Relaxed structures: amorphous Hf54Si31La15 oxide

A learned potential made each cell by melting and quenching, and DFT then relaxed it at 0 K.

A cell of the glass, with its volume free (Hf18La6O65Si10), relaxed in r2SCAN+rVV10:
99
Lattice="10.961 0 0 0 10.961 0 0 0 10.961" pbc="T T T"
O 8.293 6.137 0.194
Si 9.647 5.298 0.466
O 3.943 8.479 0.642
Hf 8.533 8.158 0.727
O 6.956 3.478 0.815
O 10.855 6.243 0.917
Hf 5.705 9.713 0.858
O 5.775 6.268 1.162
La 4.59 2.281 1.256
O 2.106 3.363 1.434
O 9.37 4.207 1.626
O 1.909 9.681 1.594
O 10.123 9.067 1.666
O 7.585 9.727 1.676
O 2.484 6.046 1.85
Hf 0.196 10.69 1.917
O 4.359 10.842 1.903
O 10.826 1.71 2.047
Si 7.932 3.586 2.107
Hf 4.293 7.126 2.088
Si 1.278 2.365 2.424
O 4.4 4.144 2.53
O 5.597 8.588 2.717
O 2.315 1.178 2.756
O 8.418 7.362 2.819
La 0.604 7.562 2.909
O 8.405 2.383 3.107
O 7.209 4.71 3.11
Hf 2.644 4.679 3.328
Hf 2.991 10.205 3.345
O 5.871 2.262 3.361
O 2.87 8.138 3.416
O 1.052 3.429 3.648
Hf 7.374 8.999 3.646
O 0.915 10.157 3.8
O 4.437 6.026 4.012
O 8.666 10.582 4.167
Hf 5.509 4.057 4.256
Hf 7.303 1.207 4.37
Hf 8.023 6.091 4.415
O 1.792 6.057 4.663
O 6.181 10.449 4.695
O 3.557 3.342 4.821
O 9.812 5.442 4.879
O 3.886 0.545 5.023
La 10.129 3.07 5.063
O 7.138 7.673 5.124
O 10.708 7.913 5.077
O 3.971 9.14 5.227
Hf 3.399 7.149 5.421
O 7.004 4.656 5.641
Si 3.998 2.058 5.676
Si 4.926 10.32 5.711
La 10.419 10.135 5.806
O 8.168 1.926 5.934
O 5.623 2.249 5.883
O 0.403 1.485 6.197
Hf 0.217 6.282 6.201
O 0.773 4.289 6.479
O 4.037 5.655 6.525
O 1.781 7.536 6.922
O 3.159 1.886 7.043
O 9.01 8.858 7.216
O 5.38 10.417 7.238
Hf 7.254 3.306 7.268
Hf 1.319 2.719 7.53
O 9.345 3.591 7.49
O 4.1 8.133 7.691
O 10.039 6.115 7.855
O 5.413 3.614 8.047
Si 2.611 7.885 8.313
Hf 4.16 5.119 8.399
Si 9.337 4.838 8.546
O 10.293 10.654 8.513
O 7.206 1.808 8.731
O 2.501 3.938 8.702
Si 9.149 9.447 8.675
La 4.767 1.352 8.775
Hf 5.787 8.616 8.764
O 7.725 4.788 8.853
O 7.692 10.242 9.008
O 5.605 6.532 9.107
O 2.058 9.16 9.122
O 0.395 2.047 9.171
O 2.69 6.55 9.234
Si 10.651 0.736 9.743
O 4.738 9.902 9.805
Si 7.66 0.734 9.851
O 10.129 4.592 10.005
O 9.472 8.567 9.969
O 9.162 0.982 10.441
O 3.302 1.025 10.463
O 4.541 4.317 10.464
Hf 6.336 5.234 10.608
O 6.757 8.405 10.578
La 1.775 4.959 10.707
O 0.652 0.003 10.834
Hf 2.761 10.078 10.751
O 6.428 0.638 10.917

A cell of the glass, with its volume free (Hf19La4O66Si11), relaxed in r2SCAN+rVV10:
100
Lattice="10.9236 0 0 0 10.9236 0 0 0 10.9236" pbc="T T T"
Hf 0.254 5.28 0.082
Hf 1.875 9.442 0.127
O 8.765 2.653 0.247
O 6.138 3.892 0.343
O 0.57 3.452 0.491
O 7.736 6.592 0.5
O 2.484 7.731 1.109
Si 9.625 10.126 1.161
Hf 4.987 10.649 1.239
O 8.618 8.836 1.297
O 0.219 9.691 1.27
O 9.427 4.887 1.424
O 4.75 6.312 1.437
O 6.587 0.994 1.54
O 0.008 6.914 1.546
O 5.755 8.742 1.536
Hf 10.298 2.539 1.74
O 3.877 1.424 1.796
O 9.187 0.54 1.974
O 0.994 1.365 2.051
O 2.903 10.175 2.074
Si 1.493 7.104 2.25
Hf 8.926 6.848 2.271
Si 2.467 0.916 2.475
La 5.085 3.478 2.535
O 1.915 5.532 2.453
Si 5.397 7.408 2.465
O 6.843 6.865 3.07
O 8.792 2.68 3.309
O 2.935 3.255 3.304
O 0.308 3.671 3.448
Si 1.812 4.331 3.544
O 1.57 7.964 3.57
Hf 7.694 0.984 3.672
O 4.47 7.946 3.7
O 9.261 8.126 3.834
O 8.911 5.575 3.885
O 5.952 1.848 3.958
O 2.374 0.501 4.051
Hf 2.965 9.362 4.078
O 7.158 9.894 4.124
O 5.513 4.835 4.485
Si 8.66 9.366 4.621
O 9.552 10.703 4.612
Hf 9.595 3.879 4.711
Hf 7.117 5.815 4.929
O 1.914 5.022 5.038
O 4.569 10.31 4.955
La 0.769 0.604 5.677
O 7.618 1.286 5.805
O 1.912 9.411 5.771
O 10.026 2.223 5.883
O 7.988 4.197 5.885
Hf 5.782 9.085 5.864
O 6.026 7.079 6.001
O 8.064 8.867 6.126
La 5.185 1.58 6.197
O 2.927 2.276 6.297
O 10.565 4.858 6.433
Si 1.184 5.273 6.48
La 4.26 5.741 6.672
Si 8.838 1.557 6.84
O 1.683 6.732 6.918
O 8.394 6.453 6.957
O 4.058 8.417 7.149
O 5.336 3.773 7.197
Si 8.796 7.948 7.291
O 10.343 8.395 7.3
O 5.944 10.261 7.432
O 9.378 0.223 7.563
O 2.034 4.408 7.562
Hf 1.924 8.56 7.585
Si 2.538 2.878 7.739
Hf 8.799 4.604 7.815
O 0.907 10.422 7.859
O 8.64 2.635 8.021
O 3.268 0.019 8.217
O 1.244 1.949 8.154
Si 1.833 0.556 8.758
O 8.351 8.477 8.831
Hf 4.702 9.59 8.9
Hf 10.111 9.805 8.861
O 3.568 2.737 8.964
O 7.222 4.754 9.01
O 4.435 5.487 9.107
Hf 5.375 3.66 9.203
O 6.313 1.847 9.354
O 2.997 8.323 9.431
O 9.762 5.097 9.571
O 0.574 8.629 9.666
O 5.513 7.866 9.799
O 1.327 0.318 10.239
O 2.018 5.754 10.358
O 6.36 10.274 10.427
Hf 3.753 6.685 10.53
O 9.15 10.618 10.511
Hf 7.207 8.393 10.642
Hf 7.521 1.145 10.672
O 3.827 10.283 10.655
Hf 7.978 4.6 10.898

A cell of the glass, with its volume free (Hf19La4O66Si11), relaxed in r2SCAN+rVV10:
100
Lattice="10.8944 0 0 0 10.8944 0 0 0 10.8944" pbc="T T T"
O 0.442 2.596 0.103
O 6.63 4.582 0.348
Hf 10.073 7.021 0.267
O 0.607 8.463 0.335
O 3.349 4.742 0.449
O 0.775 5.664 0.61
O 6.997 9.082 0.654
Hf 5.134 5.846 0.756
La 6.56 1.306 0.953
Hf 2.481 2.59 1.025
O 8.53 3.114 0.962
Hf 10.36 4.021 1.209
Hf 0.992 10.276 1.214
La 4.415 9.314 1.395
O 4.391 2.597 1.689
O 9.321 5.719 1.681
O 9.249 8.446 1.748
O 2.27 0.882 1.935
O 6.975 6.769 1.902
Si 7.635 8.245 1.952
O 4.255 7.069 2.071
O 1.245 3.655 2.257
Hf 7.643 4.694 2.42
O 5.508 0.077 2.463
O 2.294 9.097 2.536
O 5.387 4.888 2.719
O 6.632 2.847 2.875
O 0.03 10.777 2.909
Si 4.975 3.246 3.082
O 9.492 3.634 3.108
O 2.069 6.293 3.192
O 7.344 9.064 3.329
Si 1.948 7.886 3.539
O 8.459 0.614 3.591
Hf 9.433 9.733 3.68
O 3.438 4.037 3.822
O 0.394 8.183 3.924
Hf 4.158 6.201 3.974
Hf 1.317 4.468 4.137
Hf 9.542 2.161 4.348
La 2.231 0.771 4.437
O 4.787 2.267 4.446
O 7.612 5.385 4.366
O 9.038 7.725 4.376
O 5.413 7.591 4.504
La 6.229 0.345 4.617
O 0.583 2.607 4.695
O 10.718 5.646 4.69
O 2.957 7.88 4.815
Si 10.439 7.173 4.925
Hf 7.222 7.414 5.139
O 4.07 10.517 5.261
O 8.241 2.817 5.595
O 5.338 5.134 5.571
O 9.91 10.27 5.583
O 2.478 5.201 5.723
Hf 3.996 3.64 5.918
O 1.504 9.952 5.942
O 7.28 9.24 6.137
Hf 7.212 4.418 6.178
O 2.633 2.203 6.381
O 10.627 7.84 6.393
Hf 3.357 9.119 6.504
Si 0.062 9.498 6.581
O 7.958 6.413 6.747
O 5.772 2.893 6.942
O 0.074 5.145 7.329
O 6.392 0.37 7.424
O 5.1 8.803 7.402
O 2.218 7.685 7.503
Si 6.479 9.61 7.501
Hf 1.931 5.708 7.701
O 3.466 4.253 7.814
Si 5.743 1.727 8.1
O 8.018 4.377 8.058
Hf 9.449 5.957 8.229
O 0.128 9.647 8.169
Hf 2.389 2.547 8.35
O 4.184 1.329 8.387
O 2.919 10.082 8.399
O 0.594 1.753 8.486
O 7.142 9.226 8.919
O 10.838 7.116 9.188
Hf 1.471 8.634 9.288
O 1.664 4.345 9.401
O 6.417 2.266 9.464
O 9.104 1.958 9.601
Si 3.547 0.11 9.655
O 2.547 6.751 9.772
Si 10.641 1.57 9.854
Hf 7.983 3.598 9.912
O 8.314 7.256 10.041
O 9.561 4.941 10.079
Si 6.983 8.175 10.127
O 2.751 1.544 10.18
O 5.598 7.334 10.337
O 4.96 10.811 10.45
O 10.814 0.162 10.643
Si 2.075 5.429 10.566
O 2.6 9.933 10.716

A cell of the glass, with its volume free (Hf18La6O65Si10), relaxed in r2SCAN+rVV10:
99
Lattice="10.9769 0 0 0 10.9769 0 0 0 10.9769" pbc="T T T"
O 0.957 8.931 0.143
O 9.487 7.408 0.199
Hf 2.366 7.472 0.459
O 1.636 2.893 0.781
Hf 8.522 0.742 1.071
O 10.051 4.338 1.161
Hf 8.02 4.361 1.224
O 6.692 0.063 1.347
O 3.7 6.323 1.342
La 3.653 4.033 1.42
O 0.854 6.261 1.414
O 9.373 9.851 1.391
Si 9.095 8.249 1.516
O 7.399 2.494 1.582
O 3.488 9.068 1.582
O 6.217 5.085 1.855
O 7.644 7.889 2.029
O 4.238 0.435 2.313
La 5.502 7.378 2.352
La 0.419 3.134 2.698
O 10.198 7.795 2.72
Si 3.242 10.209 2.74
Hf 5.967 1.386 2.824
O 9.504 1.138 2.872
Si 0.394 6.643 2.94
O 1.774 10.79 2.929
O 4.924 3.074 3.141
O 8.331 4.776 3.251
O 2.433 4.168 3.478
La 10.726 10.104 3.516
O 1.635 7.418 3.648
Hf 6.365 4.374 3.813
O 10.845 5.385 3.789
O 3.776 9.448 4.132
O 5.175 5.953 4.237
O 7.097 2.464 4.264
O 6.337 0.099 4.379
O 8.717 9.993 4.775
Hf 8.273 1.057 5.038
O 6.55 8.057 5.022
O 1.155 2.635 5.079
Hf 9.223 5.084 5.086
O 9.582 3.002 5.181
Hf 2.519 8.051 5.327
Hf 2.872 3.758 5.408
Hf 5.378 9.73 5.544
O 7.254 5.136 5.601
O 9.648 7.064 5.601
O 10.465 0.667 5.685
O 3.83 2.097 5.809
O 1.067 9.267 5.761
Si 10.844 2.243 5.902
Hf 8.269 8.5 5.999
O 4.324 8.017 6.174
Hf 5.683 6.418 6.261
O 4.122 5.064 6.416
O 10.535 5.088 6.815
O 1.856 6.759 6.769
O 4.301 10.73 6.842
O 8.063 1.297 6.947
Si 3.48 1.104 7.036
O 6.963 9.835 6.974
O 1.898 0.769 7.23
O 2.066 3.936 7.332
Hf 10.926 7.284 7.289
O 9.812 9.038 7.257
Hf 0.299 10.47 7.281
O 10.777 2.502 7.508
O 7.334 7.124 7.531
Si 10.195 4.005 7.985
O 8.624 3.84 8.096
Hf 2.896 5.465 8.21
O 4.728 6.541 8.284
O 1.191 8.935 8.431
O 3.874 1.793 8.491
Si 6.878 9.919 8.608
Hf 7.767 2.129 8.722
O 10.005 6.643 8.872
O 5.449 9.166 8.906
O 6.124 3.216 8.973
O 6.595 0.414 9.203
O 0.096 0.017 9.275
O 10.954 4.124 9.406
Si 5.019 7.667 9.413
O 8.018 9.123 9.41
Si 4.664 2.857 9.48
Hf 8.033 7.079 9.478
La 1.475 2.146 9.596
O 3.652 4.134 9.617
Si 1.189 9.857 9.834
O 1.667 6.19 9.872
O 3.645 8.116 10.087
O 2.451 10.862 10.112
O 8.888 1.689 10.336
O 6.182 7.163 10.411
O 8.347 5.288 10.458
Hf 10.631 5.674 10.701
La 4.645 10.738 10.826
O 4.616 2.138 10.937
